Relaxed structures from a DFT study of Ca on Mo's site at the coherent twin boundary on (112) in Mo (Im-3m)

They can include metastable forms and reference structures, such as a clean host or a free molecule. Learned potentials proposed many of the starting structures, and made any amorphous part.

A guest at one site (CaMo167), relaxed in r2SCAN with the slip held:
168
Lattice="0 -8.9119 0 8.1861 4.4559 0 0 0 36.1514" pbc="T T T"
Mo 0.904 -6.684 1.216
Mo 3.64 -6.684 1.213
Mo 0.909 -2.228 1.215
Mo 3.635 -2.228 1.215
Mo 6.362 -2.228 1.213
Mo 6.365 2.228 1.215
Mo -0.001 -4.456 2.501
Mo 2.727 -4.456 2.496
Mo 5.462 -4.449 2.495
Mo -0.001 0 2.501
Mo 2.727 0 2.496
Mo 5.462 -0.007 2.495
Mo 1.828 -6.684 3.776
Mo 1.82 -2.228 3.793
Mo 4.547 -2.228 3.798
Mo 7.284 -2.228 3.8
Mo 4.549 2.228 3.784
Mo 7.277 2.228 3.782
Mo 3.655 -4.465 5.049
Mo 3.655 0.01 5.049
Mo 6.368 -4.464 5.066
Mo 0.919 -4.447 5.064
Mo 0.919 -0.009 5.064
Mo 6.368 0.008 5.066
Mo 2.723 -6.684 6.337
Mo 8.164 -2.228 6.296
Mo 5.454 2.228 6.343
Mo 2.712 -2.228 6.369
Mo 5.432 -2.228 6.36
Mo 8.156 2.228 6.354
Mo 4.55 -4.466 7.612
Mo 7.26 -4.462 7.615
Mo 1.852 -4.392 7.582
Mo 1.852 -0.064 7.582
Mo 4.55 0.01 7.612
Mo 7.26 0.006 7.615
Ca 0.871 -6.684 8.986
Mo 3.748 -6.684 8.986
Mo 0.885 -2.228 8.986
Mo 3.646 -2.228 8.986
Mo 6.226 -2.228 8.986
Mo 6.363 2.228 8.986
Mo 4.55 -4.466 10.36
Mo 7.26 -4.462 10.357
Mo 1.852 -4.392 10.39
Mo 1.852 -0.064 10.39
Mo 4.55 0.01 10.36
Mo 7.26 0.006 10.357
Mo 2.723 -6.684 11.635
Mo 2.712 -2.228 11.603
Mo 5.432 -2.228 11.612
Mo 5.454 2.228 11.629
Mo 8.156 2.228 11.618
Mo 8.164 -2.228 11.676
Mo 3.655 -4.465 12.923
Mo 6.368 -4.464 12.906
Mo 0.919 -4.447 12.908
Mo 0.919 -0.009 12.908
Mo 3.655 0.01 12.923
Mo 6.368 0.008 12.906
Mo 1.828 -6.684 14.196
Mo 1.82 -2.228 14.179
Mo 4.547 -2.228 14.174
Mo 7.284 -2.228 14.172
Mo 4.549 2.228 14.188
Mo 7.277 2.228 14.19
Mo -0.001 -4.456 15.471
Mo 2.727 -4.456 15.476
Mo 5.462 -4.449 15.477
Mo -0.001 0 15.471
Mo 2.727 0 15.476
Mo 5.462 -0.007 15.477
Mo 0.904 -6.684 16.756
Mo 3.64 -6.684 16.759
Mo 0.909 -2.228 16.757
Mo 3.635 -2.228 16.757
Mo 6.362 -2.228 16.759
Mo 6.365 2.228 16.757
Mo 1.819 -4.456 18.041
Mo 4.547 -4.456 18.042
Mo 7.278 -4.457 18.042
Mo 1.819 0 18.041
Mo 4.547 0 18.042
Mo 7.278 0.001 18.042
Mo 0.001 -6.684 19.323
Mo 2.728 -6.684 19.322
Mo 0 -2.228 19.321
Mo 2.73 -2.228 19.322
Mo 5.459 -2.228 19.321
Mo 5.458 2.228 19.324
Mo 0.912 -4.455 20.607
Mo 3.641 -4.455 20.606
Mo 6.369 -4.456 20.608
Mo 0.912 -0.001 20.607
Mo 3.641 -0.001 20.606
Mo 6.369 0 20.608
Mo 1.816 -6.684 21.894
Mo 1.815 -2.228 21.894
Mo 4.544 -2.228 21.895
Mo 7.274 -2.228 21.894
Mo 4.544 2.228 21.895
Mo 7.273 2.228 21.895
Mo 2.722 -4.456 23.173
Mo 5.45 -4.456 23.172
Mo 8.179 -4.456 23.172
Mo 2.722 0.001 23.173
Mo 5.45 0 23.172
Mo 8.179 0 23.172
Mo 0.918 -6.684 24.457
Mo 3.647 -6.684 24.457
Mo 0.918 -2.228 24.456
Mo 3.647 -2.228 24.456
Mo 6.376 -2.228 24.457
Mo 6.375 2.228 24.456
Mo 1.818 -4.456 25.708
Mo 4.547 -4.456 25.709
Mo 7.276 -4.456 25.708
Mo 1.818 0 25.708
Mo 4.547 0 25.709
Mo 7.276 0 25.708
Mo 0.015 -6.684 27.062
Mo 2.744 -6.684 27.062
Mo 0.014 -2.228 27.062
Mo 2.744 -2.228 27.062
Mo 5.473 -2.228 27.062
Mo 5.473 2.228 27.062
Mo 1.818 -4.456 28.416
Mo 4.547 -4.456 28.415
Mo 7.276 -4.456 28.415
Mo 1.818 0 28.416
Mo 4.547 0 28.415
Mo 7.276 0 28.415
Mo 0.918 -6.684 29.666
Mo 3.647 -6.684 29.666
Mo 0.918 -2.228 29.667
Mo 3.647 -2.228 29.667
Mo 6.376 -2.228 29.667
Mo 6.375 2.228 29.667
Mo 2.722 -4.456 30.951
Mo 5.45 -4.456 30.951
Mo 8.179 -4.456 30.952
Mo 2.722 0.001 30.951
Mo 5.45 0 30.951
Mo 8.179 0 30.952
Mo 1.816 -6.684 32.229
Mo 1.815 -2.228 32.229
Mo 4.544 -2.228 32.228
Mo 7.274 -2.228 32.23
Mo 4.544 2.228 32.229
Mo 7.273 2.228 32.228
Mo 0.912 -4.455 33.516
Mo 3.641 -4.455 33.517
Mo 6.369 -4.456 33.516
Mo 0.912 -0.001 33.516
Mo 3.641 -0.001 33.517
Mo 6.369 0 33.516
Mo 0.001 -6.684 34.801
Mo 2.728 -6.684 34.801
Mo 0 -2.228 34.802
Mo 2.73 -2.228 34.801
Mo 5.459 -2.228 34.803
Mo 5.458 2.228 34.799
Mo 1.819 -4.456 36.083
Mo 4.547 -4.456 36.081
Mo 7.278 -4.457 36.081
Mo 1.819 0 36.083
Mo 4.547 0 36.081
Mo 7.278 0.001 36.081

A guest at one site (CaMo167), relaxed in r2SCAN with the slip held:
168
Lattice="0 -8.9119 0 8.1861 4.4559 0 0 0 36.1514" pbc="T T T"
Mo 0.907 -6.684 1.218
Mo 3.634 -6.685 1.211
Mo 0.907 -2.228 1.218
Mo 3.634 -2.227 1.211
Mo 6.371 -2.233 1.211
Mo 6.371 2.233 1.211
Mo 2.725 -4.456 2.502
Mo 5.45 -4.456 2.507
Mo 0.006 0 2.514
Mo 2.731 0 2.485
Mo 5.45 0 2.5
Mo 8.181 0 2.492
Mo 1.823 -6.674 3.784
Mo 1.823 -2.238 3.784
Mo 4.561 -2.219 3.774
Mo 7.271 -2.221 3.785
Mo 4.561 2.219 3.774
Mo 7.271 2.221 3.785
Mo 0.896 0 5.023
Mo 0.897 -4.456 5.063
Mo 3.643 -4.456 5.077
Mo 6.366 -4.456 5.069
Mo 3.64 0 5.069
Mo 6.391 0 5.054
Mo 2.751 -6.621 6.326
Mo 2.751 -2.291 6.326
Mo 5.448 -2.225 6.349
Mo 5.448 2.225 6.349
Mo 8.174 -2.236 6.365
Mo 8.174 2.236 6.365
Mo 1.84 -4.456 7.618
Mo 4.592 -4.456 7.626
Mo 7.199 -4.456 7.617
Mo 4.691 0 7.609
Mo 7.279 0 7.599
Ca 1.888 0 7.728
Mo 0.866 -6.558 9.048
Mo 3.648 -6.65 9.008
Mo 0.866 -2.354 9.048
Mo 3.648 -2.262 9.008
Mo 6.359 -2.229 9.009
Mo 6.359 2.229 9.009
Mo 4.543 -4.456 10.343
Mo 7.309 -4.456 10.341
Mo 4.52 0 10.34
Mo 1.813 -4.456 10.371
Mo 7.246 0 10.365
Mo 1.805 0 10.465
Mo 2.723 -6.674 11.627
Mo 2.723 -2.238 11.627
Mo 5.448 -2.231 11.617
Mo 8.159 -2.214 11.624
Mo 5.448 2.231 11.617
Mo 8.159 2.214 11.624
Mo 0.907 -4.456 12.91
Mo 3.64 -4.456 12.896
Mo 6.368 -4.456 12.899
Mo 0.917 0 12.889
Mo 3.656 0 12.909
Mo 6.36 0 12.907
Mo 1.823 -6.683 14.184
Mo 1.823 -2.229 14.184
Mo 4.551 -2.229 14.184
Mo 7.281 -2.234 14.18
Mo 4.551 2.229 14.184
Mo 7.281 2.234 14.18
Mo 2.726 -4.456 15.471
Mo 5.453 -4.456 15.467
Mo 8.182 -4.456 15.479
Mo 2.722 0 15.468
Mo 5.458 0 15.471
Mo 8.182 0 15.471
Mo 0.909 -6.683 16.757
Mo 3.639 -6.684 16.753
Mo 0.909 -2.229 16.757
Mo 3.639 -2.228 16.753
Mo 6.365 -2.226 16.758
Mo 6.365 2.226 16.758
Mo 1.821 -4.456 18.036
Mo 4.55 -4.456 18.038
Mo 7.279 -4.456 18.033
Mo 1.823 0 18.04
Mo 4.548 0 18.037
Mo 7.278 0 18.037
Mo 0.004 -6.684 19.319
Mo 2.732 -6.684 19.32
Mo 0.004 -2.227 19.319
Mo 2.732 -2.228 19.32
Mo 5.462 -2.229 19.318
Mo 5.462 2.229 19.318
Mo 0.915 -4.456 20.604
Mo 3.644 -4.456 20.603
Mo 6.372 -4.456 20.606
Mo 0.914 0 20.602
Mo 3.645 0 20.604
Mo 6.372 0 20.604
Mo 1.819 -6.684 21.891
Mo 1.819 -2.228 21.891
Mo 4.547 -2.228 21.892
Mo 7.277 -2.228 21.892
Mo 4.547 2.228 21.892
Mo 7.277 2.228 21.892
Mo 2.724 -4.456 23.169
Mo 5.453 -4.456 23.168
Mo 8.182 -4.456 23.17
Mo 2.724 0 23.169
Mo 5.454 0 23.169
Mo 8.182 0 23.169
Mo 0.921 -6.684 24.454
Mo 3.65 -6.684 24.452
Mo 0.921 -2.228 24.454
Mo 3.65 -2.228 24.452
Mo 6.379 -2.228 24.453
Mo 6.379 2.228 24.453
Mo 1.823 -4.456 25.705
Mo 4.55 -4.456 25.705
Mo 7.277 -4.456 25.704
Mo 1.822 0 25.706
Mo 4.549 0 25.705
Mo 7.279 0 25.707
Mo 0.014 -6.684 27.058
Mo 2.742 -6.684 27.058
Mo 0.014 -2.228 27.058
Mo 2.742 -2.228 27.058
Mo 5.472 -2.228 27.059
Mo 5.472 2.228 27.059
Mo 1.81 -4.456 28.412
Mo 4.54 -4.456 28.412
Mo 7.27 -4.456 28.411
Mo 1.811 0 28.414
Mo 4.543 0 28.412
Mo 7.269 0 28.414
Mo 0.913 -6.684 29.665
Mo 3.642 -6.684 29.663
Mo 0.913 -2.228 29.665
Mo 3.642 -2.228 29.663
Mo 6.37 -2.229 29.665
Mo 6.37 2.229 29.665
Mo 2.716 -4.456 30.95
Mo 5.444 -4.456 30.948
Mo 2.717 0 30.949
Mo 5.443 0 30.949
Mo 8.173 0 30.949
Mo 8.173 -4.456 30.952
Mo 1.811 -6.684 32.225
Mo 1.811 -2.228 32.225
Mo 4.541 -2.229 32.228
Mo 7.268 -2.228 32.226
Mo 4.541 2.229 32.228
Mo 7.268 2.228 32.226
Mo 0.906 -4.456 33.516
Mo 3.635 -4.456 33.514
Mo 6.366 -4.456 33.516
Mo 0.907 0 33.513
Mo 3.633 0 33.515
Mo 6.364 0 33.513
Mo 2.725 -6.684 34.799
Mo 2.725 -2.227 34.799
Mo 5.452 -2.227 34.796
Mo 8.184 -2.228 34.797
Mo 5.452 2.227 34.796
Mo 8.184 2.228 34.797
Mo 1.817 -4.456 36.081
Mo 4.544 -4.456 36.083
Mo 7.27 -4.456 36.08
Mo 1.814 0 36.087
Mo 4.548 0 36.081
Mo 7.271 0 36.082

A guest at one site (CaMo167), relaxed in r2SCAN with the slip held:
168
Lattice="0 -8.9119 0 8.1861 4.4559 0 0 0 36.1514" pbc="T T T"
Mo 0.917 -6.684 1.2
Mo 3.637 -6.684 1.212
Mo 0.908 -2.228 1.221
Mo 3.635 -2.228 1.225
Mo 6.375 -2.228 1.233
Mo 6.367 2.228 1.212
Mo 2.736 -4.464 2.487
Mo 5.447 -4.465 2.495
Mo 0.002 -4.445 2.498
Mo 0.002 -0.011 2.498
Mo 2.736 0.008 2.487
Mo 5.447 0.009 2.495
Mo 7.253 -2.228 3.719
Mo 1.822 -6.684 3.785
Mo 1.818 -2.228 3.804
Mo 4.536 -2.228 3.794
Mo 4.554 2.228 3.782
Mo 7.252 2.228 3.788
Mo 0.936 -4.386 5.042
Mo 0.936 -0.07 5.042
Mo 3.638 -4.459 5.067
Mo 6.355 -4.464 5.074
Mo 3.638 0.003 5.067
Mo 6.355 0.008 5.074
Mo 2.781 -6.684 6.356
Mo 2.736 -2.228 6.386
Mo 5.357 -2.228 6.373
Ca 8.157 -2.228 6.397
Mo 5.414 2.228 6.361
Mo 8.171 2.228 6.37
Mo 4.546 -4.452 7.641
Mo 1.834 -4.444 7.635
Mo 1.834 -0.012 7.635
Mo 4.546 -0.003 7.641
Mo 7.239 -4.532 7.683
Mo 7.239 0.076 7.683
Mo 3.625 -6.684 8.999
Mo 0.918 -2.228 9.015
Mo 3.622 -2.228 9.018
Mo 6.338 -2.228 9.029
Mo 6.355 2.228 8.972
Mo 0.935 -6.684 9.072
Mo 1.832 -4.454 10.367
Mo 4.556 -4.461 10.358
Mo 7.292 -4.453 10.378
Mo 1.832 -0.002 10.367
Mo 4.556 0.005 10.358
Mo 7.292 -0.003 10.378
Mo -0.001 -6.684 11.629
Mo 2.732 -6.684 11.621
Mo 2.725 -2.228 11.614
Mo 5.459 -2.228 11.609
Mo 5.457 2.228 11.612
Mo 8.179 2.228 11.606
Mo 0.927 -4.456 12.904
Mo 3.655 -4.455 12.901
Mo 6.381 -4.456 12.899
Mo 0.927 0 12.904
Mo 3.655 -0.001 12.901
Mo 6.381 0 12.899
Mo 1.828 -6.684 14.181
Mo 1.825 -2.228 14.178
Mo 4.556 -2.228 14.178
Mo 7.285 -2.228 14.176
Mo 4.556 2.228 14.18
Mo 7.283 2.228 14.177
Mo 0 -4.455 15.47
Mo 2.731 -4.455 15.469
Mo 5.458 -4.456 15.468
Mo 0 -0.001 15.47
Mo 2.731 -0.001 15.469
Mo 5.458 0 15.468
Mo 0.91 -6.684 16.752
Mo 3.638 -6.684 16.752
Mo 0.91 -2.228 16.751
Mo 3.638 -2.228 16.752
Mo 6.367 -2.228 16.753
Mo 6.366 2.228 16.752
Mo 1.819 -4.456 18.035
Mo 4.548 -4.456 18.034
Mo 7.277 -4.456 18.034
Mo 1.819 0 18.035
Mo 4.548 0 18.034
Mo 7.277 0 18.034
Mo 2.728 -6.684 19.317
Mo 2.728 -2.228 19.316
Mo 5.456 -2.228 19.316
Mo 8.185 -2.228 19.317
Mo 5.456 2.228 19.316
Mo 8.185 2.228 19.316
Mo 0.908 -4.456 20.601
Mo 3.637 -4.456 20.602
Mo 6.365 -4.456 20.601
Mo 0.908 0 20.601
Mo 3.637 0 20.602
Mo 6.365 0 20.601
Mo 1.81 -6.684 21.889
Mo 1.811 -2.228 21.89
Mo 4.539 -2.228 21.89
Mo 7.267 -2.228 21.89
Mo 4.539 2.228 21.89
Mo 7.268 2.228 21.89
Mo 2.715 -4.456 23.167
Mo 5.444 -4.456 23.167
Mo 8.172 -4.456 23.167
Mo 2.715 0 23.167
Mo 5.444 0 23.167
Mo 8.172 0 23.167
Mo 0.91 -6.684 24.452
Mo 3.639 -6.684 24.451
Mo 0.91 -2.228 24.451
Mo 3.639 -2.228 24.451
Mo 6.367 -2.228 24.452
Mo 6.367 2.228 24.452
Mo 1.808 -4.456 25.703
Mo 4.537 -4.456 25.703
Mo 7.266 -4.456 25.704
Mo 1.808 0 25.703
Mo 4.537 0 25.703
Mo 7.266 0 25.704
Mo 0.005 -6.684 27.057
Mo 2.735 -6.684 27.058
Mo 0.007 -2.228 27.057
Mo 2.735 -2.228 27.057
Mo 5.463 -2.228 27.057
Mo 5.464 2.228 27.058
Mo 1.819 -4.457 28.409
Mo 4.549 -4.455 28.411
Mo 7.277 -4.455 28.412
Mo 1.819 0.001 28.409
Mo 4.549 -0.001 28.411
Mo 7.277 -0.001 28.412
Mo 0.923 -6.684 29.665
Mo 3.65 -6.684 29.664
Mo 0.921 -2.228 29.665
Mo 3.648 -2.228 29.664
Mo 6.378 -2.228 29.667
Mo 6.378 2.228 29.664
Mo 5.454 -4.456 30.949
Mo 5.454 0 30.949
Mo 8.185 0.001 30.948
Mo 8.185 4.455 30.948
Mo 2.728 -4.455 30.95
Mo 2.728 -0.001 30.95
Mo 1.82 -6.684 32.226
Mo 1.821 -2.228 32.227
Mo 4.552 -2.228 32.229
Mo 7.278 -2.228 32.224
Mo 4.55 2.228 32.226
Mo 7.278 2.228 32.227
Mo 0.917 -4.457 33.514
Mo 3.644 -4.456 33.511
Mo 6.377 -4.456 33.512
Mo 0.917 0.001 33.514
Mo 3.644 0.001 33.511
Mo 6.377 0.001 33.512
Mo 0.002 -6.684 34.804
Mo 2.738 -6.684 34.798
Mo 0.007 -2.228 34.799
Mo 2.733 -2.228 34.799
Mo 5.459 -2.228 34.796
Mo 5.462 2.228 34.799
Mo 1.825 -4.457 36.08
Mo 4.559 -4.451 36.079
Mo 7.282 -4.455 36.085
Mo 1.825 0.001 36.08
Mo 4.559 -0.005 36.079
Mo 7.282 -0.001 36.085

A guest at one site (CaMo167), relaxed in r2SCAN with the slip held:
168
Lattice="0 -8.9119 0 8.1861 4.4559 0 0 0 36.1514" pbc="T T T"
Ca 0.912 -6.684 1.235
Mo 3.716 -6.684 1.229
Mo 0.911 -2.228 1.234
Mo 3.666 -2.228 1.247
Mo 6.292 -2.228 1.235
Mo 6.339 2.228 1.218
Mo 5.463 -4.453 2.538
Mo 2.748 -4.449 2.535
Mo 2.748 -0.007 2.535
Mo 5.463 -0.002 2.538
Mo 8.16 0.075 2.559
Mo 8.16 4.381 2.559
Mo 1.851 -2.228 3.83
Mo 4.55 -2.228 3.837
Mo 7.282 -2.228 3.838
Mo 4.57 2.228 3.823
Mo 7.286 2.228 3.81
Mo 1.849 -6.684 3.893
Mo 0.918 -4.446 5.109
Mo 3.659 -4.446 5.111
Mo 6.372 -4.449 5.119
Mo 0.918 -0.01 5.109
Mo 3.659 -0.01 5.111
Mo 6.372 -0.007 5.119
Mo 2.72 -6.684 6.378
Mo -0.001 -2.228 6.387
Mo 2.727 -2.228 6.398
Mo 5.456 -2.228 6.398
Mo 8.173 -2.228 6.408
Mo 5.459 2.228 6.381
Mo 1.824 -4.457 7.642
Mo 4.547 -4.46 7.649
Mo 7.28 -4.456 7.65
Mo 1.824 0.002 7.642
Mo 4.547 0.004 7.649
Mo 7.28 0 7.65
Mo 0.906 -6.684 8.998
Mo 3.635 -6.684 9.003
Mo 0.899 -2.228 9.003
Mo 3.627 -2.228 9.001
Mo 6.356 -2.228 9.003
Mo 6.36 2.228 9.004
Mo 1.825 -4.454 10.356
Mo 4.556 -4.456 10.361
Mo 7.284 -4.455 10.358
Mo 1.825 -0.002 10.356
Mo 4.556 0 10.361
Mo 7.284 0 10.358
Mo 2.724 -6.684 11.606
Mo 2.724 -2.228 11.608
Mo 5.452 -2.228 11.609
Mo 8.182 -2.228 11.608
Mo 5.454 2.228 11.608
Mo 8.182 2.228 11.608
Mo 0.922 -4.456 12.893
Mo 3.65 -4.456 12.893
Mo 6.379 -4.456 12.895
Mo 0.922 0 12.893
Mo 3.65 0 12.893
Mo 6.379 0 12.895
Mo 1.825 -6.684 14.17
Mo 1.825 -2.228 14.17
Mo 4.554 -2.228 14.171
Mo 7.283 -2.228 14.17
Mo 4.554 2.228 14.17
Mo 7.282 2.228 14.17
Mo 0 -4.456 15.46
Mo 2.728 -4.456 15.46
Mo 5.457 -4.456 15.459
Mo 0 0 15.46
Mo 2.728 0 15.46
Mo 5.457 0 15.459
Mo 0.909 -6.684 16.744
Mo 3.638 -6.684 16.744
Mo 0.909 -2.228 16.744
Mo 3.638 -2.228 16.744
Mo 6.367 -2.228 16.744
Mo 6.367 2.228 16.743
Mo 1.819 -4.456 18.026
Mo 4.548 -4.456 18.026
Mo 7.277 -4.456 18.026
Mo 1.819 0 18.026
Mo 4.548 0 18.026
Mo 7.277 0 18.026
Mo 0 -6.684 19.308
Mo 2.729 -6.684 19.308
Mo 0 -2.228 19.308
Mo 2.729 -2.228 19.308
Mo 5.458 -2.228 19.308
Mo 5.458 2.228 19.308
Mo 0.91 -4.456 20.593
Mo 3.639 -4.456 20.593
Mo 6.367 -4.456 20.593
Mo 0.91 0 20.593
Mo 3.639 0 20.593
Mo 6.367 0 20.593
Mo 1.813 -6.684 21.882
Mo 1.813 -2.228 21.882
Mo 4.542 -2.228 21.881
Mo 7.271 -2.228 21.881
Mo 4.542 2.228 21.882
Mo 7.271 2.228 21.882
Mo 2.717 -4.456 23.159
Mo 5.446 -4.456 23.158
Mo 8.175 -4.456 23.159
Mo 2.717 0 23.159
Mo 5.446 0 23.158
Mo 8.175 0 23.159
Mo 0.913 -6.684 24.444
Mo 3.642 -6.684 24.443
Mo 0.913 -2.228 24.444
Mo 3.642 -2.228 24.444
Mo 6.37 -2.228 24.444
Mo 6.371 2.228 24.444
Mo 1.812 -4.455 25.696
Mo 4.541 -4.456 25.695
Mo 7.269 -4.456 25.695
Mo 1.812 0 25.696
Mo 4.541 0 25.695
Mo 7.269 0 25.695
Mo 0.007 -6.684 27.048
Mo 2.733 -6.684 27.049
Mo 2.738 -2.228 27.05
Mo 5.465 2.228 27.049
Mo 0.009 -2.228 27.052
Mo 5.467 -2.228 27.05
Mo 1.812 -4.457 28.404
Mo 4.541 -4.457 28.399
Mo 7.272 -4.457 28.402
Mo 1.812 0.001 28.404
Mo 4.541 0.001 28.399
Mo 7.272 0.001 28.402
Mo 0.909 -6.684 29.66
Mo 3.646 -6.684 29.655
Mo 0.915 -2.228 29.656
Mo 3.641 -2.228 29.656
Mo 6.366 -2.228 29.654
Mo 6.371 2.228 29.658
Mo 2.719 -4.456 30.939
Mo 5.452 -4.451 30.939
Mo 8.176 -4.455 30.945
Mo 2.719 0.001 30.939
Mo 5.452 -0.005 30.939
Mo 8.176 -0.001 30.945
Mo 1.82 -6.684 32.206
Mo 1.81 -2.228 32.227
Mo 4.536 -2.228 32.232
Mo 7.275 -2.228 32.237
Mo 4.538 2.228 32.215
Mo 7.268 2.228 32.217
Mo 3.645 -4.464 33.497
Mo 6.356 -4.467 33.504
Mo 0.911 -4.446 33.508
Mo 0.911 -0.01 33.508
Mo 3.645 0.008 33.497
Mo 6.356 0.011 33.504
Mo 8.162 -2.228 34.727
Mo 2.73 -6.684 34.787
Mo 2.723 -2.228 34.817
Mo 5.442 -2.228 34.802
Mo 5.462 2.228 34.788
Mo 8.159 2.228 34.794
Mo 4.544 -4.458 36.081
Mo 7.261 -4.462 36.086
Mo 1.845 -4.384 36.057
Mo 1.845 -0.072 36.057
Mo 4.544 0.002 36.081
Mo 7.261 0.006 36.086

A guest at one site (CaMo167), relaxed in r2SCAN with the slip held:
168
Lattice="0 -8.9119 0 8.1861 4.4559 0 0 0 36.1514" pbc="T T T"
Mo 3.655 -6.677 1.247
Mo 3.655 -2.235 1.247
Mo 0.884 -6.61 1.275
Mo 0.884 -2.301 1.275
Mo 6.372 -2.23 1.251
Mo 6.372 2.23 1.251
Mo 0.005 -4.456 2.52
Mo 2.757 -4.456 2.541
Mo 5.453 -4.456 2.548
Mo -0.001 0 2.547
Mo 5.473 0 2.532
Mo 2.751 0 2.604
Mo 1.824 -6.674 3.83
Mo 1.824 -2.237 3.83
Mo 4.566 -2.237 3.833
Mo 7.276 -2.234 3.841
Mo 4.566 2.237 3.833
Mo 7.276 2.234 3.841
Mo 0.923 -4.456 5.1
Mo 3.651 -4.456 5.11
Mo 6.382 -4.456 5.112
Mo 0.914 0 5.118
Mo 3.649 0 5.089
Mo 6.384 0 5.096
Mo 2.724 -6.684 6.389
Mo 2.724 -2.228 6.389
Mo 5.448 -2.224 6.396
Mo 8.181 -2.229 6.397
Mo 5.448 2.224 6.396
Mo 8.181 2.229 6.397
Mo 1.823 -4.456 7.647
Mo 4.555 -4.456 7.645
Mo 7.278 -4.456 7.648
Mo 1.833 0 7.638
Mo 4.554 0 7.649
Mo 7.281 0 7.647
Mo 0.902 -6.685 9.001
Mo 3.629 -6.684 9.004
Mo 0.902 -2.226 9.001
Mo 3.629 -2.228 9.004
Mo 6.359 -2.227 9.004
Mo 6.359 2.227 9.004
Mo 1.828 -4.456 10.356
Mo 4.555 -4.456 10.354
Mo 7.284 -4.456 10.357
Mo 1.826 0 10.354
Mo 4.558 0 10.355
Mo 7.288 0 10.356
Mo 2.726 -6.685 11.606
Mo 2.726 -2.227 11.606
Mo 5.455 -2.228 11.607
Mo 8.183 -2.228 11.607
Mo 5.455 2.228 11.607
Mo 8.183 2.228 11.607
Mo 0.923 -4.456 12.892
Mo 3.651 -4.456 12.892
Mo 6.379 -4.456 12.891
Mo 0.922 0 12.892
Mo 3.65 0 12.892
Mo 6.379 0 12.892
Mo 1.826 -6.684 14.168
Mo 1.826 -2.228 14.168
Mo 4.554 -2.228 14.169
Mo 7.283 -2.228 14.169
Mo 4.554 2.228 14.169
Mo 7.283 2.228 14.169
Mo 0 -4.456 15.457
Mo 2.729 -4.456 15.458
Mo 5.457 -4.456 15.458
Mo 0 0 15.457
Mo 2.729 0 15.457
Mo 5.458 0 15.457
Mo 0.91 -6.684 16.742
Mo 3.638 -6.684 16.741
Mo 0.91 -2.228 16.742
Mo 3.638 -2.228 16.741
Mo 6.367 -2.228 16.742
Mo 6.367 2.228 16.742
Mo 1.819 -4.456 18.024
Mo 4.548 -4.456 18.024
Mo 7.276 -4.456 18.024
Mo 1.819 0 18.024
Mo 4.548 0 18.024
Mo 7.277 0 18.024
Mo 0 -6.684 19.306
Mo 2.729 -6.684 19.306
Mo 0 -2.228 19.306
Mo 2.729 -2.228 19.306
Mo 5.457 -2.228 19.306
Mo 5.457 2.228 19.306
Mo 0.91 -4.456 20.59
Mo 3.638 -4.456 20.59
Mo 6.367 -4.456 20.59
Mo 0.91 0 20.59
Mo 3.638 0 20.591
Mo 6.367 0 20.59
Mo 1.813 -6.684 21.879
Mo 1.813 -2.228 21.879
Mo 4.541 -2.228 21.879
Mo 7.27 -2.228 21.879
Mo 4.541 2.228 21.879
Mo 7.27 2.228 21.879
Mo 2.716 -4.456 23.155
Mo 5.445 -4.456 23.156
Mo 8.174 -4.456 23.155
Mo 2.716 0 23.156
Mo 5.446 0 23.156
Mo 8.174 0 23.156
Mo 0.912 -6.685 24.442
Mo 3.642 -6.683 24.441
Mo 0.912 -2.227 24.442
Mo 3.642 -2.228 24.441
Mo 6.37 -2.228 24.441
Mo 6.37 2.228 24.441
Mo 1.81 -4.456 25.691
Mo 4.537 -4.456 25.692
Mo 7.266 -4.456 25.693
Mo 1.812 0 25.694
Mo 4.54 0 25.691
Mo 7.27 0 25.694
Mo 0.009 -6.684 27.044
Mo 2.736 -6.685 27.047
Mo 0.009 -2.228 27.044
Mo 2.736 -2.226 27.047
Mo 5.465 -2.228 27.044
Mo 5.465 2.228 27.044
Mo 1.815 -4.456 28.4
Mo 4.543 -4.456 28.4
Mo 7.27 -4.456 28.398
Mo 1.805 0 28.41
Mo 4.546 0 28.4
Mo 7.27 0 28.403
Mo 0.915 -6.684 29.659
Mo 3.643 -6.685 29.651
Mo 0.915 -2.228 29.659
Mo 3.643 -2.227 29.651
Mo 6.377 -2.232 29.652
Mo 6.377 2.232 29.652
Mo 2.715 -4.456 30.948
Mo 2.725 0 30.929
Mo 5.442 0 30.936
Mo 8.174 0 30.937
Mo 5.44 -4.456 30.951
Mo 8.175 -4.456 30.959
Mo 1.814 -6.674 32.217
Mo 1.814 -2.237 32.217
Mo 4.549 -2.222 32.207
Mo 7.259 -2.219 32.215
Mo 4.549 2.222 32.207
Mo 7.259 2.219 32.215
Mo 0.887 0 33.444
Mo 0.882 -4.456 33.507
Mo 3.633 -4.456 33.527
Mo 6.351 -4.456 33.515
Mo 3.639 0 33.501
Mo 6.371 0 33.5
Mo 2.754 -6.61 34.772
Mo 2.754 -2.301 34.772
Mo 5.453 -2.226 34.797
Mo 8.169 -2.221 34.8
Mo 5.453 2.226 34.797
Mo 8.169 2.221 34.8
Mo 1.819 -4.456 36.1
Mo 4.575 -4.456 36.113
Mo 7.201 -4.456 36.105
Ca 1.819 0 36.1
Mo 4.623 0 36.094
Mo 7.249 0 36.086
